Relaxed structures: monolayer SnS2 on HfN(100)

The learned potential PET-MAD placed the sheet on the contact. DFT then relaxed the sheet and the contact's outer planes.

The sheet on a slab of the contact (Hf32N32S14Sn7), relaxed in r2SCAN+rVV10:
85
Lattice="0 6.331 0 -12.7932 -3.1655 0 0 0 26.579" pbc="T T F"
N -9.595 0 7.013
N -6.397 0 7.013
N -3.198 0 7.013
N 0 0 7.013
N -9.595 3.165 7.013
N -6.397 3.165 7.013
N -3.198 3.165 7.013
N 0 3.165 7.013
Hf -11.194 -1.583 7.203
Hf -7.996 -1.583 7.203
Hf -11.194 1.583 7.203
Hf -7.996 1.583 7.203
Hf -4.798 1.583 7.203
Hf -1.599 1.583 7.203
Hf -4.798 4.748 7.203
Hf -1.599 4.748 7.203
N -11.194 -1.583 9.306
N -7.996 -1.583 9.306
N -11.194 1.583 9.306
N -7.996 1.583 9.306
N -4.798 1.583 9.306
N -1.599 1.583 9.306
N -4.798 4.748 9.306
N -1.599 4.748 9.306
Hf -9.595 0 9.381
Hf -6.397 0 9.381
Hf -3.198 0 9.381
Hf 0 0 9.381
Hf -9.595 3.165 9.381
Hf -6.397 3.165 9.381
Hf -3.198 3.165 9.381
Hf 0 3.165 9.381
Hf -11.194 -1.583 11.574
Hf -7.996 -1.583 11.574
Hf -11.194 1.583 11.574
Hf -7.996 1.583 11.574
Hf -4.798 1.583 11.574
Hf -1.599 1.583 11.574
Hf -4.798 4.748 11.574
Hf -1.599 4.748 11.574
N -9.595 0 11.716
N -6.397 0 11.716
N -3.198 0 11.716
N 0 0 11.716
N -9.595 3.165 11.716
N -6.397 3.165 11.716
N -3.198 3.165 11.716
N 0 3.165 11.716
N -11.193 -1.567 13.747
N -7.997 -1.567 13.747
N -11.187 1.572 13.758
N -8.003 1.572 13.757
N -4.806 1.571 13.769
N -1.598 1.581 13.756
N -4.798 4.745 13.755
N -1.591 4.736 13.768
Hf -9.595 0.008 13.944
Hf -6.385 0.005 13.964
Hf -3.181 0.015 13.976
Hf -6.42 3.183 14.045
Hf -3.214 3.18 13.976
Hf -0.011 3.171 13.964
Hf -12.77 -3.148 14.052
Hf -9.594 3.188 14.245
S -11.366 3.041 16.264
S -7.811 3.04 16.263
S -9.585 -0.215 16.427
S -5.994 -0.227 16.414
S -2.369 -0.085 16.375
S -0.382 2.94 16.415
S -4.001 3.081 16.377
Sn -11.412 -1.272 18.023
Sn -7.755 -1.273 18.021
Sn -2.292 1.937 18.05
Sn -4.082 5.103 18.055
Sn -5.957 1.912 18.194
Sn -0.418 5.076 18.199
Sn -9.586 1.86 18.269
S -9.582 -2.219 19.529
S -4.024 0.846 19.538
S -0.444 0.982 19.529
S -2.35 4.008 19.54
S -5.931 4.149 19.53
S -11.428 0.743 19.629
S -7.741 0.743 19.624

The sheet on a slab of the contact (Hf40N40S14Sn7), relaxed in r2SCAN+rVV10:
101
Lattice="0 6.331 0 -12.7932 -3.1655 0 0 0 28.8611" pbc="T T F"
N -11.194 -1.583 7.033
N -7.996 -1.583 7.033
N -11.194 1.583 7.033
N -7.996 1.583 7.033
N -4.798 1.583 7.033
N -1.599 1.583 7.033
N -4.798 4.748 7.033
N -1.599 4.748 7.033
Hf -9.595 0 7.217
Hf -6.397 0 7.217
Hf -3.198 0 7.217
Hf 0 0 7.217
Hf -9.595 3.165 7.217
Hf -6.397 3.165 7.217
Hf -3.198 3.165 7.217
Hf 0 3.165 7.217
Hf -11.194 -1.583 9.38
Hf -7.996 -1.583 9.38
N -9.595 0 9.355
N -6.397 0 9.355
N -3.198 0 9.355
N 0 0 9.355
Hf -11.194 1.583 9.38
Hf -7.996 1.583 9.38
Hf -4.798 1.583 9.38
Hf -1.599 1.583 9.38
N -9.595 3.165 9.355
N -6.397 3.165 9.355
N -3.198 3.165 9.355
N 0 3.165 9.355
Hf -4.798 4.748 9.38
Hf -1.599 4.748 9.38
N -11.194 -1.583 11.635
N -7.996 -1.583 11.635
Hf -9.595 0 11.613
Hf -6.397 0 11.613
Hf -3.198 0 11.613
Hf 0 0 11.613
N -11.194 1.583 11.635
N -7.996 1.583 11.635
N -4.798 1.583 11.635
N -1.599 1.583 11.635
Hf -9.595 3.165 11.613
Hf -6.397 3.165 11.613
Hf -3.198 3.165 11.613
Hf 0 3.165 11.613
N -4.798 4.748 11.635
N -1.599 4.748 11.635
Hf -11.194 -1.583 13.893
Hf -7.996 -1.583 13.893
N -9.595 0 13.928
N -6.397 0 13.928
N -3.198 0 13.928
N 0 0 13.928
Hf -11.194 1.583 13.893
Hf -7.996 1.583 13.893
Hf -4.798 1.583 13.893
Hf -1.599 1.583 13.893
N -9.595 3.165 13.928
N -6.397 3.165 13.928
N -3.198 3.165 13.928
N 0 3.165 13.928
Hf -4.798 4.748 13.893
Hf -1.599 4.748 13.893
N -11.176 -1.591 16.073
N -8.013 -1.59 16.073
N -11.179 1.583 16.057
N -8.011 1.584 16.056
N -4.801 1.58 16.089
N -1.587 1.576 16.099
N -4.81 4.742 16.098
N -1.595 4.745 16.088
Hf -12.753 0.002 16.227
Hf -6.436 0.002 16.23
Hf -3.228 0.009 16.209
Hf -0.029 -0.004 16.22
Hf -9.595 3.176 16.189
Hf -6.368 3.162 16.221
Hf -3.169 3.174 16.209
Hf -9.595 0.024 16.581
S -11.358 -0.083 18.566
S -7.83 -0.083 18.565
S -3.957 -0.038 18.698
S -6.01 2.945 18.712
S -9.594 3.011 18.716
S -2.439 3.126 18.698
S -0.383 6.112 18.711
Sn -11.414 1.933 20.283
Sn -7.771 1.933 20.284
Sn -4.092 1.976 20.313
Sn -2.301 5.141 20.312
Sn -5.963 -1.222 20.434
Sn -0.431 1.943 20.432
Sn -9.593 -1.266 20.505
S -2.365 0.868 21.791
S -9.593 0.966 21.784
S -5.931 1.033 21.778
S -4.028 4.034 21.791
S -0.46 4.198 21.776
S -11.416 -2.379 21.874
S -7.771 3.951 21.875
